Relaxed structures from a DFT study of interstitial H in amorphous Ga-Zn oxide (Ga:Zn = 1:5)

They can include metastable forms and reference structures, such as a clean host or a free molecule. Learned potentials proposed many of the starting structures, and made any amorphous part.

A periodic cell (Ga12HO78Zn60, charge -1), relaxed in r2SCAN:
151
Lattice="12.3414 0 0 0 12.3414 0 0 0 12.3414" pbc="T T T"
Ga 0.295 11.667 0.232
Zn 6.175 2.55 0.309
Zn 3.177 10.215 0.273
Zn 2.746 2.769 0.53
O 0.849 3.835 0.515
Zn 6.337 10.884 0.537
O 4.766 3.777 0.703
O 4.473 11.581 0.683
O 7.908 2.083 0.828
Zn 11.877 8.353 0.774
Zn 8.623 8.245 0.947
Ga 1.514 5.492 1.014
O 9.636 12.121 1.2
O 0.264 0.755 1.313
Zn 9.144 3.595 1.265
O 6.815 9.073 1.283
O 0.192 6.693 1.412
O 2.854 8.72 1.446
O 0.023 10.205 1.408
Ga 6.205 7.326 1.494
O 7.846 6.532 1.625
O 10.197 8.695 1.917
Ga 8.219 0.699 2.036
O 6.939 11.752 2.131
O 10.517 2.52 2.179
Zn 0.192 2.873 2.163
Zn 4.439 4.954 2.212
Zn 10.461 10.612 2.156
O 2.467 2.451 2.334
O 2.553 5.388 2.543
Zn 1.539 9.817 2.575
Zn 11.127 0.729 2.736
Zn 4.397 11.772 2.698
Zn 1.688 0.747 2.766
O 4.982 6.907 2.777
Zn 11.769 5.807 2.929
H 12.123 4.245 3.094
O 8.28 3.962 3.156
Zn 3.87 8.513 3.199
Zn 6.955 10.057 3.166
O 2.426 11.452 3.23
Zn 8.313 5.875 3.353
O 5.008 10.056 3.513
O 4.792 1.036 3.636
O 8.355 1.221 3.818
O 0.242 1.507 3.838
Zn 3.769 2.633 3.807
Ga 9.996 8.24 3.763
Zn 9.661 2.822 3.935
O 5.028 4.165 3.853
O 10.162 6.379 3.914
O 10.437 11.596 3.851
O 8.315 8.892 4.027
O 2.224 9.009 4.239
Zn 6.818 3.673 4.415
Ga 2.242 5.304 4.398
Zn 6.414 0.823 4.551
O 11.458 8.884 4.623
O 0.53 6.017 4.673
Zn 5.221 6.076 4.654
O 7.1 5.872 4.928
Zn 0.763 7.936 4.942
O 2.354 3.561 5.08
O 6.996 11.28 5.13
Zn 8.895 12.139 5.141
Zn 0.447 2.755 5.192
Zn 2.324 10.904 5.15
O 3.472 6.319 5.313
O 10.808 3.303 5.427
Zn 11.274 10.68 5.359
Zn 11.011 5.322 5.534
Zn 5.144 10.5 5.475
O 6.425 2.387 5.787
Zn 7.889 9.643 5.778
O 5.25 8.664 6.121
O 0.624 11.07 6.273
Zn 3.449 8.006 6.376
O 3.717 11.437 6.364
O 9.604 10.612 6.483
Ga 7.686 6.432 6.565
O 1.533 8.012 6.749
O 8.745 0.962 6.799
O 9.345 5.704 6.781
Zn 10.272 2.165 6.942
O 0.903 2.277 7.042
Zn 2.732 3.211 6.998
O 7.978 8.208 7.077
Zn 0.551 0.36 7.318
Ga 7.124 1.74 7.336
O 11.977 5.301 7.364
Zn 0.586 9.528 7.521
Zn 1.298 6.303 7.561
O 6.291 5.975 7.723
Zn 9.65 8.971 7.718
Zn 4.277 0.158 7.857
Zn 5.848 8.118 7.859
O 11.084 0.654 8.034
O 2.541 4.864 8.104
O 6.177 0.416 8.192
Zn 0.036 3.526 8.231
Ga 10.309 5.256 8.232
Zn 9.415 11.919 8.191
O 3.599 2.034 8.294
Zn 4.312 5.666 8.277
O 3.914 7.542 8.336
O 11.399 8.528 8.289
O 10.358 3.438 8.493
O 7.54 2.924 8.706
Zn 6.841 4.63 9.053
O 1.439 9.825 9.208
O 1.18 0.423 9.259
O 9.359 10.196 9.271
Zn 2.599 8.297 9.502
Zn 2.048 2.119 9.642
O 1.167 6.855 9.582
O 6.34 8.597 9.641
Zn 9.162 2.428 9.707
Zn 4.752 2.577 9.782
O 4.928 4.525 9.807
O 10.479 6.172 9.813
Ga 11.814 7.504 9.767
O 3.948 11.608 9.752
Zn 11.668 0.88 9.883
Ga 2.113 11.316 9.933
Zn 6.889 0.265 10.019
O 8.8 0.517 10.004
O 0.738 3.579 10.032
Zn 1.896 5.122 10.12
Zn 5.064 9.993 10.236
Zn 7.942 9.524 10.324
Zn 10.915 10.066 10.353
O 7.626 5.433 10.599
Zn 6.677 7.111 10.806
O 5.794 1.534 11.048
O 10.671 2.112 11.035
O 6.691 10.885 11.007
O 3.593 9.016 11.054
O 3.156 2.051 11.206
O 11.569 8.531 11.247
O 11.395 11.698 11.197
Ga 9.236 6.01 11.253
O 8.591 7.824 11.406
Zn 4.186 0.408 11.508
Zn 11.661 3.645 11.628
Zn 4.649 5.047 11.613
Zn 9.713 0.508 11.769
O 1.915 11.425 11.77
O 2.683 5.789 11.883
O 5.35 6.809 12.239
O 10.056 4.762 12.312
Zn 3.482 7.563 12.331

A periodic cell (Ga12HO78Zn60, charge -1), relaxed in HSE06:
151
Lattice="12.3414 0 0 0 12.3414 0 0 0 12.3414" pbc="T T T"
Ga 0.289 11.649 0.224
Zn 6.168 2.546 0.309
Zn 3.178 10.215 0.257
Zn 2.732 2.78 0.523
O 0.846 3.843 0.52
Zn 6.327 10.874 0.544
O 4.764 3.784 0.698
O 4.47 11.578 0.682
O 7.898 2.093 0.845
Zn 11.865 8.35 0.769
Ga 1.513 5.496 1.016
Zn 8.615 8.233 0.961
O 9.647 12.135 1.203
O 0.258 0.737 1.298
Zn 9.138 3.599 1.269
O 6.81 9.066 1.288
O 0.196 6.693 1.412
O 2.858 8.731 1.445
O 0.026 10.196 1.406
Ga 6.202 7.327 1.502
O 7.834 6.532 1.643
O 10.193 8.7 1.917
Ga 8.223 0.701 2.033
O 6.962 11.745 2.12
O 10.528 2.546 2.176
Zn 0.203 2.895 2.186
Zn 4.431 4.952 2.212
Zn 10.467 10.616 2.156
O 2.473 2.437 2.325
O 2.545 5.382 2.543
Zn 1.547 9.824 2.575
Zn 1.666 0.744 2.747
Zn 11.126 0.743 2.71
Zn 4.389 11.772 2.702
O 4.975 6.91 2.772
Zn 11.784 5.82 2.939
H 12.164 4.254 3.148
O 8.28 3.967 3.167
Zn 3.869 8.526 3.196
Zn 6.954 10.065 3.169
O 2.421 11.461 3.23
Zn 8.315 5.875 3.367
O 5.009 10.061 3.516
O 4.806 1.037 3.626
O 8.365 1.219 3.81
O 0.236 1.515 3.825
Zn 3.773 2.626 3.795
O 5.025 4.167 3.848
Ga 10.003 8.24 3.757
O 10.447 11.604 3.844
Zn 9.662 2.826 3.928
O 10.167 6.383 3.912
O 8.325 8.89 4.018
O 2.225 9.017 4.243
Zn 6.812 3.683 4.422
Ga 2.24 5.296 4.397
Zn 6.422 0.82 4.549
Zn 5.215 6.074 4.64
O 11.458 8.879 4.621
O 0.538 6.022 4.681
O 7.094 5.872 4.938
Zn 0.771 7.941 4.947
O 2.355 3.559 5.078
O 7.002 11.273 5.128
Zn 8.896 12.137 5.133
Zn 0.444 2.753 5.186
Zn 2.32 10.915 5.151
O 3.467 6.31 5.31
Zn 11.273 10.677 5.347
O 10.806 3.302 5.428
Zn 11.006 5.318 5.536
Zn 5.148 10.494 5.479
O 6.439 2.381 5.785
Zn 7.904 9.633 5.768
O 5.247 8.668 6.134
O 0.618 11.073 6.276
Zn 3.452 7.987 6.382
O 3.722 11.45 6.353
O 9.605 10.609 6.476
Ga 7.688 6.427 6.568
O 8.744 0.963 6.795
O 9.34 5.697 6.786
O 1.531 8.011 6.755
Zn 10.264 2.17 6.946
O 0.893 2.28 7.04
Zn 2.721 3.208 6.997
O 7.987 8.198 7.07
Zn 0.541 0.363 7.326
Ga 7.129 1.742 7.335
O 11.972 5.309 7.367
Zn 0.596 9.529 7.526
Zn 1.3 6.3 7.564
O 6.295 5.97 7.722
Zn 9.645 8.988 7.723
Zn 4.284 0.163 7.853
Zn 5.851 8.097 7.861
O 11.077 0.655 8.038
O 2.54 4.859 8.105
O 6.181 0.426 8.193
Zn 0.038 3.535 8.232
Ga 10.309 5.251 8.228
Zn 9.409 11.923 8.186
O 3.594 2.033 8.294
Zn 4.312 5.658 8.284
O 3.911 7.53 8.34
O 11.395 8.569 8.329
O 10.364 3.441 8.494
O 7.55 2.93 8.693
Zn 6.837 4.625 9.061
O 1.457 9.829 9.203
O 1.178 0.416 9.261
O 9.345 10.204 9.273
Zn 2.597 8.293 9.503
Zn 2.047 2.107 9.643
O 1.159 6.852 9.582
O 6.341 8.595 9.64
Zn 9.167 2.422 9.702
Zn 4.735 2.576 9.791
O 4.928 4.521 9.814
O 10.47 6.176 9.8
Ga 11.811 7.496 9.769
O 3.946 11.605 9.75
Zn 11.665 0.864 9.884
Ga 2.116 11.316 9.933
Zn 6.886 0.267 10.023
O 8.796 0.52 10.009
O 0.743 3.574 10.031
Zn 1.887 5.122 10.12
Zn 5.065 9.99 10.235
Zn 7.933 9.528 10.323
Zn 10.932 10.049 10.316
O 7.628 5.442 10.592
Zn 6.686 7.12 10.82
O 10.678 2.106 11.031
O 6.683 10.885 11.011
O 5.789 1.535 11.051
O 3.597 9.008 11.052
O 3.153 2.042 11.208
Ga 9.235 6.013 11.243
O 11.564 8.518 11.244
O 11.395 11.677 11.188
O 8.594 7.821 11.417
Zn 4.189 0.401 11.501
Zn 11.654 3.639 11.635
Zn 4.648 5.057 11.616
Zn 9.729 0.501 11.762
O 1.906 11.413 11.762
O 2.678 5.795 11.888
O 5.354 6.812 12.247
O 10.048 4.767 12.301
Zn 3.488 7.567 12.339

A periodic cell (Ga12O78Zn60), relaxed in r2SCAN:
150
Lattice="12.3414 0 0 0 12.3414 0 0 0 12.3414" pbc="T T T"
O 10.065 4.796 0.002
Zn 3.501 7.551 0.002
Zn 6.237 2.548 0.315
Zn 3.166 10.195 0.293
Ga 0.289 11.67 0.258
Zn 6.321 10.86 0.546
Zn 2.888 2.743 0.58
O 0.806 3.861 0.582
O 4.804 3.76 0.733
O 4.463 11.56 0.707
Zn 11.866 8.396 0.759
O 7.975 2.1 0.863
Ga 1.546 5.49 1.002
Zn 8.624 8.248 0.956
Zn 9.185 3.634 1.32
O 0.192 6.69 1.338
O 6.815 9.065 1.304
O 9.711 12.224 1.303
O 0.263 0.744 1.361
O 0.022 10.208 1.439
Ga 6.208 7.321 1.512
O 2.839 8.692 1.46
O 7.853 6.532 1.642
O 10.192 8.706 1.947
Ga 8.197 0.699 2.074
Zn 0.316 2.746 2.095
O 6.955 11.73 2.129
Zn 4.47 4.95 2.237
Zn 10.487 10.635 2.211
O 2.474 2.41 2.349
O 10.672 2.774 2.311
O 2.554 5.343 2.536
Zn 1.535 9.79 2.598
Zn 4.398 11.749 2.719
Zn 1.7 0.693 2.825
Zn 11.089 0.812 2.782
O 4.984 6.888 2.792
Zn 11.709 6.113 2.883
O 8.239 3.946 3.19
Zn 3.857 8.488 3.213
Zn 6.94 10.046 3.182
O 2.434 11.408 3.279
Zn 8.252 5.86 3.372
O 4.996 10.03 3.527
O 4.808 1.02 3.638
O 8.381 1.215 3.848
O 0.267 1.549 3.834
Zn 3.775 2.6 3.848
Ga 9.945 8.244 3.791
O 4.99 4.162 3.898
O 10.127 6.353 3.915
O 10.477 11.613 3.9
Zn 9.615 2.84 4.001
O 8.273 8.867 4.058
O 2.192 8.946 4.249
Ga 2.248 5.226 4.381
Zn 6.778 3.671 4.463
O 0.454 5.85 4.502
Zn 6.403 0.794 4.604
O 11.448 8.816 4.633
Zn 5.19 6.095 4.695
Zn 0.745 7.833 4.934
O 7.069 5.857 4.958
O 2.349 3.51 5.109
O 6.987 11.262 5.141
Zn 2.32 10.849 5.195
Zn 8.909 12.122 5.17
Zn 0.435 2.706 5.263
O 3.41 6.293 5.305
Zn 11.284 10.631 5.382
O 10.807 3.275 5.463
Zn 10.967 5.279 5.548
Zn 5.138 10.447 5.491
O 6.416 2.361 5.817
Zn 7.878 9.638 5.812
O 5.217 8.595 6.11
O 0.624 11.038 6.301
Zn 3.407 7.967 6.389
O 3.724 11.391 6.391
O 9.605 10.584 6.488
Ga 7.672 6.419 6.59
O 1.48 7.937 6.728
O 8.738 0.939 6.829
O 9.334 5.685 6.79
Zn 10.262 2.144 6.989
Zn 2.732 3.174 7.035
O 0.899 2.244 7.094
O 7.962 8.194 7.097
Zn 0.541 0.318 7.37
Ga 7.119 1.722 7.369
O 11.975 5.278 7.352
Zn 0.578 9.479 7.53
Zn 1.298 6.263 7.617
O 6.281 5.956 7.749
Zn 9.642 8.949 7.733
Zn 4.274 0.128 7.882
Zn 5.817 8.092 7.865
O 11.075 0.634 8.074
O 2.542 4.828 8.138
O 6.171 0.402 8.227
Ga 10.311 5.248 8.241
Zn 9.408 11.904 8.218
O 3.593 1.999 8.33
Zn 0.033 3.511 8.27
Zn 4.311 5.638 8.312
O 3.88 7.511 8.34
O 11.388 8.493 8.286
O 10.359 3.431 8.52
O 7.545 2.909 8.731
Zn 6.845 4.613 9.076
O 1.449 9.803 9.201
O 1.163 0.405 9.306
O 9.346 10.187 9.276
Zn 2.593 8.274 9.533
O 1.156 6.835 9.613
O 6.32 8.581 9.642
Zn 2.042 2.097 9.683
Zn 9.162 2.423 9.742
Zn 4.762 2.546 9.802
O 4.935 4.495 9.83
O 10.472 6.164 9.821
Ga 11.804 7.499 9.778
O 3.938 11.594 9.78
Zn 11.651 0.877 9.925
Zn 6.899 0.246 10.045
Ga 2.103 11.29 9.955
O 8.806 0.511 10.056
O 0.734 3.568 10.073
Zn 1.908 5.1 10.141
Zn 5.055 9.982 10.244
Zn 7.927 9.508 10.323
Zn 10.88 10.083 10.382
O 7.619 5.424 10.624
Zn 6.672 7.104 10.812
O 6.683 10.865 11.019
O 5.811 1.518 11.085
O 10.671 2.126 11.076
O 3.589 9.003 11.072
O 3.172 2.04 11.233
O 11.555 8.543 11.245
O 11.365 11.7 11.248
Ga 9.23 6.013 11.263
O 8.585 7.826 11.417
Zn 4.198 0.384 11.523
Zn 11.647 3.676 11.649
Zn 4.683 5.029 11.631
Zn 9.704 0.539 11.826
O 1.899 11.399 11.792
O 2.709 5.768 11.888
O 5.358 6.796 12.259

A periodic cell (Ga12HO78Zn60, charge +1), relaxed in r2SCAN:
151
Lattice="12.3414 0 0 0 12.3414 0 0 0 12.3414" pbc="T T T"
Zn 6.322 2.642 0.248
Zn 3.133 10.256 0.288
Ga 0.218 11.682 0.265
Zn 2.856 2.838 0.543
O 0.895 3.835 0.496
Zn 6.376 10.981 0.61
O 4.848 3.812 0.748
O 4.473 11.588 0.721
Zn 11.881 8.293 0.802
O 8.05 2.246 0.906
Zn 8.663 8.239 0.946
Ga 1.541 5.494 1.013
O 9.536 12.01 1.075
Zn 9.203 3.813 1.335
O 6.879 9.151 1.318
O 2.804 8.73 1.432
O -0.001 10.186 1.403
O 12.328 0.713 1.452
O 0.181 6.621 1.453
Ga 6.233 7.417 1.491
O 7.832 6.543 1.649
Ga 8.302 0.744 1.987
Zn 0.262 2.736 2.035
O 10.214 8.649 1.953
Zn 10.427 10.598 2.077
Zn 4.521 5.093 2.245
O 6.935 11.909 2.231
O 2.376 2.309 2.269
O 10.943 3.745 2.423
O 2.614 5.29 2.518
Zn 1.457 9.767 2.604
Zn 11.511 5.591 2.733
Zn 4.328 11.737 2.703
Zn 1.557 0.634 2.792
O 5.031 6.956 2.808
H 5.529 3.114 2.89
Zn 11.071 0.624 3.118
Zn 3.807 8.553 3.134
Zn 7 10.126 3.171
O 8.212 3.951 3.269
O 2.365 11.391 3.276
Zn 8.238 5.883 3.388
O 5.166 3.744 3.532
O 5.021 10.033 3.501
O 9.171 1.24 3.565
O 4.619 0.953 3.753
O 0.195 1.612 3.842
Ga 9.976 8.206 3.783
Zn 3.521 2.484 3.85
O 10.095 6.336 3.917
O 10.435 11.312 3.902
Zn 9.796 3.084 3.953
O 8.275 8.856 4.045
O 2.179 8.925 4.239
Ga 2.257 5.276 4.358
O 0.466 5.815 4.451
Zn 6.844 3.793 4.679
Zn 5.329 6.799 4.799
O 11.399 8.709 4.786
Zn 6.047 0.649 4.887
Zn 0.718 7.762 4.868
O 7.001 5.838 4.987
O 2.393 3.537 5.083
O 7.018 11.304 5.126
Zn 8.92 12.19 5.078
Zn 2.331 10.832 5.202
Zn 0.449 2.797 5.262
O 3.515 6.251 5.254
O 10.877 3.358 5.513
Zn 11.024 5.385 5.522
Zn 5.152 10.329 5.452
Zn 11.279 10.524 5.461
O 6.428 2.319 5.809
Zn 8.007 9.668 5.782
O 5.226 8.432 5.997
O 0.646 11.045 6.294
Zn 3.335 7.899 6.391
O 3.807 11.325 6.381
O 9.606 10.601 6.548
Ga 7.692 6.418 6.612
O 8.766 0.971 6.732
O 1.435 7.931 6.704
O 9.333 5.675 6.767
Zn 10.287 2.167 6.962
Zn 2.766 3.192 7.038
O 0.949 2.264 7.067
O 7.941 8.21 7.09
Zn 0.562 0.339 7.345
Ga 7.174 1.721 7.38
O 11.982 5.314 7.351
Zn 0.604 9.492 7.544
Zn 1.297 6.27 7.628
O 6.291 5.979 7.765
Zn 9.613 8.956 7.806
Zn 4.29 0.114 7.9
Zn 5.846 8.082 7.867
O 11.096 0.658 8.035
O 2.566 4.852 8.118
O 6.205 0.385 8.187
Zn 0.056 3.527 8.231
Ga 10.316 5.241 8.212
Zn 9.434 11.911 8.187
O 3.64 2.004 8.309
Zn 4.321 5.666 8.306
O 3.9 7.561 8.306
O 11.394 8.626 8.408
O 10.39 3.436 8.517
O 7.582 2.944 8.7
Zn 6.837 4.618 9.096
O 1.483 9.852 9.208
O 1.194 0.44 9.277
O 9.334 10.213 9.315
Zn 2.614 8.316 9.524
O 1.188 6.854 9.606
O 6.311 8.65 9.634
Zn 2.072 2.12 9.668
Zn 9.197 2.452 9.742
Zn 4.762 2.584 9.81
O 4.927 4.535 9.84
O 10.441 6.215 9.756
Ga 11.827 7.485 9.804
O 3.944 11.646 9.808
O 8.802 0.541 9.948
Zn 11.688 0.903 9.885
Zn 6.899 0.256 10.025
O 0.754 3.589 10.034
Ga 2.103 11.34 9.995
Zn 1.927 5.114 10.155
Zn 5.062 10.037 10.28
Zn 10.967 10.022 10.299
Zn 7.925 9.565 10.375
O 7.579 5.465 10.632
Zn 6.653 7.16 10.799
O 5.857 1.563 11.076
O 10.694 2.1 11.074
O 3.574 9.064 11.073
O 6.683 10.922 11.07
O 3.215 2.089 11.214
Ga 9.217 6.058 11.2
O 11.416 11.674 11.155
O 11.562 8.495 11.288
O 8.559 7.853 11.409
Zn 4.23 0.443 11.551
Zn 11.668 3.687 11.598
Zn 4.7 5.08 11.646
Zn 9.721 0.415 11.678
O 1.877 11.514 11.839
O 2.717 5.799 11.896
O 10.073 4.826 12.235
O 5.348 6.872 12.272
Zn 3.468 7.592 12.312

A periodic cell (Ga12HO78Zn60, charge +1), relaxed in HSE06:
151
Lattice="12.3414 0 0 0 12.3414 0 0 0 12.3414" pbc="T T T"
Zn 6.319 2.636 0.249
Zn 3.137 10.254 0.272
Ga 0.216 11.669 0.262
Zn 2.855 2.85 0.539
O 0.896 3.842 0.494
Zn 6.366 10.971 0.613
O 4.848 3.816 0.748
O 4.469 11.586 0.721
Zn 11.872 8.29 0.795
O 8.045 2.25 0.919
Ga 1.539 5.495 1.016
Zn 8.65 8.226 0.96
O 9.551 12.023 1.083
Zn 9.207 3.814 1.33
O 6.871 9.143 1.323
O 12.329 0.702 1.442
O 2.81 8.739 1.432
O 0.002 10.18 1.4
O 0.184 6.62 1.451
Ga 6.228 7.416 1.504
O 7.819 6.543 1.666
O 10.211 8.649 1.95
Ga 8.31 0.745 1.986
Zn 0.264 2.732 2.024
Zn 10.433 10.595 2.079
O 6.951 11.908 2.219
O 2.377 2.299 2.26
Zn 4.514 5.093 2.252
O 10.945 3.75 2.413
O 2.607 5.281 2.52
Zn 1.467 9.773 2.603
Zn 11.514 5.597 2.739
Zn 4.321 11.739 2.707
Zn 1.544 0.634 2.781
O 5.026 6.958 2.813
H 5.527 3.121 2.892
Zn 11.066 0.626 3.105
Zn 3.804 8.562 3.136
Zn 6.995 10.134 3.173
O 8.216 3.953 3.281
O 2.357 11.399 3.277
Zn 8.242 5.879 3.401
O 5.166 3.747 3.531
O 5.02 10.038 3.504
O 9.172 1.24 3.563
O 4.622 0.956 3.749
O 0.186 1.621 3.827
Zn 3.521 2.487 3.834
Ga 9.981 8.209 3.777
Zn 9.805 3.083 3.942
O 10.097 6.344 3.918
O 10.441 11.319 3.897
O 8.288 8.865 4.037
O 2.179 8.93 4.243
Ga 2.255 5.27 4.359
O 0.471 5.816 4.454
Zn 6.84 3.796 4.681
Zn 5.329 6.796 4.804
O 11.401 8.709 4.777
Zn 6.042 0.657 4.889
Zn 0.722 7.766 4.874
O 7.001 5.841 4.998
O 2.393 3.534 5.079
O 7.016 11.305 5.127
Zn 8.918 12.19 5.078
O 3.511 6.245 5.247
Zn 2.325 10.843 5.203
Zn 0.447 2.791 5.257
O 10.876 3.36 5.512
Zn 11.022 5.383 5.526
Zn 5.153 10.324 5.454
Zn 11.277 10.523 5.451
O 6.436 2.318 5.814
Zn 8.014 9.663 5.774
O 5.227 8.43 5.999
O 0.639 11.045 6.299
Zn 3.34 7.881 6.394
O 3.811 11.335 6.372
O 9.604 10.603 6.542
Ga 7.697 6.418 6.616
O 8.764 0.977 6.731
O 1.439 7.925 6.708
O 9.332 5.676 6.777
Zn 10.279 2.175 6.965
Zn 2.757 3.188 7.038
O 0.942 2.264 7.064
O 7.948 8.206 7.083
Zn 0.553 0.34 7.354
Ga 7.176 1.723 7.382
O 11.98 5.317 7.355
Zn 0.613 9.486 7.546
Zn 1.297 6.267 7.634
O 6.298 5.974 7.762
Zn 9.614 8.973 7.806
Zn 4.297 0.115 7.901
Zn 5.848 8.064 7.869
O 11.09 0.663 8.038
O 2.569 4.849 8.119
O 6.211 0.39 8.187
Zn 0.057 3.533 8.23
Ga 10.319 5.241 8.21
Zn 9.429 11.917 8.185
O 3.637 2.003 8.31
Zn 4.324 5.66 8.312
O 3.9 7.551 8.307
O 11.394 8.637 8.418
O 10.392 3.442 8.518
O 7.586 2.947 8.693
Zn 6.837 4.618 9.102
O 1.499 9.854 9.2
O 1.192 0.433 9.281
O 9.329 10.217 9.317
Zn 2.614 8.313 9.523
O 1.181 6.853 9.608
O 6.313 8.644 9.634
Zn 2.074 2.109 9.671
Zn 9.201 2.448 9.738
O 10.439 6.22 9.747
Zn 4.749 2.585 9.818
O 4.93 4.534 9.848
Ga 11.824 7.486 9.799
O 3.94 11.639 9.807
Zn 11.684 0.889 9.886
Zn 6.899 0.26 10.029
O 8.801 0.544 9.956
O 0.76 3.585 10.03
Ga 2.103 11.337 9.994
Zn 1.919 5.117 10.154
Zn 5.065 10.031 10.279
Zn 10.966 10.016 10.293
Zn 7.917 9.566 10.37
O 7.586 5.473 10.625
Zn 6.663 7.166 10.817
O 5.853 1.563 11.079
O 10.7 2.1 11.072
O 3.579 9.053 11.07
O 6.678 10.921 11.071
O 3.213 2.08 11.217
Ga 9.219 6.063 11.19
O 11.416 11.665 11.156
O 11.56 8.488 11.281
O 8.564 7.851 11.418
Zn 4.233 0.435 11.543
Zn 11.668 3.689 11.591
Zn 9.735 0.421 11.681
Zn 4.698 5.087 11.652
O 1.867 11.499 11.832
O 2.714 5.803 11.902
O 10.069 4.832 12.222
O 5.351 6.873 12.283
Zn 3.475 7.594 12.321

A periodic cell (Ga12HO78Zn60, charge +1), relaxed in r2SCAN:
151
Lattice="12.3414 0 0 0 12.3414 0 0 0 12.3414" pbc="T T T"
Zn 3.492 7.579 0.021
H 8.563 2.138 0.06
Zn 6.161 2.598 0.279
Zn 3.152 10.238 0.314
Ga 0.261 11.697 0.285
Zn 2.787 2.804 0.524
O 0.866 3.829 0.485
Zn 6.373 10.905 0.613
O 4.502 11.572 0.716
O 4.793 3.796 0.75
Zn 11.888 8.306 0.784
O 8.03 2.228 0.871
Ga 1.521 5.492 1.002
Zn 8.662 8.211 0.97
O 9.569 11.964 1.012
O 6.875 9.085 1.349
O 0.172 6.633 1.431
O 0.03 10.188 1.401
O 0.014 0.732 1.46
Zn 9.206 4.243 1.487
Ga 6.241 7.337 1.526
O 2.852 8.725 1.475
O 7.87 6.474 1.676
Ga 8.374 0.626 2.002
O 10.224 8.643 1.954
Zn 0.261 2.779 2.071
Zn 10.475 10.579 2.078
Zn 4.483 5.002 2.244
O 6.972 11.866 2.207
O 2.393 2.388 2.297
O 10.975 3.837 2.461
O 2.566 5.314 2.518
Zn 1.503 9.765 2.606
Zn 4.312 11.745 2.701
Zn 1.622 0.714 2.83
Zn 11.577 5.668 2.807
O 5.016 6.914 2.816
Zn 11.127 0.606 3.127
O 8.24 3.982 3.195
Zn 3.868 8.504 3.215
Zn 6.977 10.079 3.197
O 2.356 11.425 3.264
O 9.199 1.251 3.522
Zn 8.205 5.957 3.506
O 5.014 10.065 3.518
O 4.666 1.021 3.639
O 0.196 1.646 3.844
Zn 3.7 2.647 3.783
Ga 10.001 8.226 3.797
Zn 9.823 3.089 3.931
O 4.986 4.151 3.885
O 10.09 6.358 3.946
O 10.438 11.318 3.892
O 8.297 8.85 4.056
O 2.209 8.963 4.26
Zn 6.756 3.637 4.432
Ga 2.217 5.252 4.356
O 0.446 5.852 4.483
Zn 5.164 6.085 4.722
Zn 6.021 0.596 4.818
O 11.445 8.734 4.763
Zn 0.77 7.791 4.9
O 7.024 5.821 5.026
O 2.352 3.533 5.09
O 7.05 11.299 5.104
Zn 8.921 12.172 5.078
Zn 2.329 10.861 5.19
Zn 0.453 2.816 5.278
O 3.385 6.3 5.3
O 10.867 3.367 5.517
Zn 11.006 5.4 5.546
Zn 5.137 10.352 5.484
Zn 11.284 10.528 5.469
O 6.479 2.248 5.719
Zn 7.967 9.641 5.8
O 5.221 8.549 6.116
O 0.647 11.056 6.309
O 3.799 11.455 6.316
Zn 3.4 7.952 6.406
O 9.608 10.587 6.541
Ga 7.661 6.436 6.632
O 8.796 0.957 6.723
O 1.478 7.958 6.734
O 9.321 5.699 6.785
Zn 10.306 2.163 6.96
Zn 2.769 3.193 7.014
O 0.943 2.261 7.085
O 7.963 8.215 7.122
Ga 7.181 1.705 7.321
Zn 0.565 0.344 7.364
O 11.989 5.33 7.366
Zn 1.334 6.278 7.62
Zn 0.638 9.503 7.555
O 6.267 5.986 7.786
Zn 9.626 8.953 7.814
Zn 4.284 0.137 7.882
Zn 5.819 8.115 7.896
O 11.099 0.665 8.073
O 2.553 4.826 8.146
O 6.202 0.39 8.162
Zn 0.072 3.55 8.231
Ga 10.31 5.235 8.207
Zn 9.452 11.89 8.167
O 3.65 2.019 8.304
Zn 4.308 5.663 8.351
O 3.874 7.539 8.366
O 11.414 8.642 8.425
O 10.396 3.432 8.521
O 7.569 2.924 8.659
Zn 6.841 4.607 9.069
O 1.209 0.449 9.294
O 1.439 9.855 9.27
O 9.382 10.219 9.338
Zn 2.098 2.135 9.649
O 1.183 6.835 9.613
Zn 2.591 8.309 9.565
Zn 9.185 2.417 9.683
O 6.33 8.637 9.659
Zn 4.793 2.562 9.798
O 10.442 6.207 9.752
Ga 11.829 7.463 9.806
O 3.956 11.627 9.796
O 8.771 0.514 9.921
Zn 11.716 0.956 9.908
O 4.942 4.505 9.853
Zn 6.869 0.201 9.987
Ga 2.113 11.347 10.012
O 0.729 3.552 10.054
Zn 1.9 5.094 10.164
Zn 11.112 10.017 10.195
Zn 5.069 10.01 10.295
Zn 7.963 9.539 10.369
O 7.585 5.452 10.608
Zn 6.64 7.136 10.804
O 5.88 1.531 11.082
O 10.6 2.072 11.111
O 3.58 9.047 11.1
O 6.706 10.896 11.073
O 11.498 11.659 11.13
O 3.229 2.072 11.211
Ga 9.208 6.073 11.169
O 11.559 8.486 11.278
O 8.549 7.842 11.43
Zn 9.745 0.187 11.546
Zn 4.22 0.411 11.546
Zn 11.627 3.643 11.62
Zn 4.667 5.072 11.642
O 2.709 5.794 11.896
O 1.923 11.531 11.862
O 10.04 4.833 12.221
O 5.361 6.833 12.284
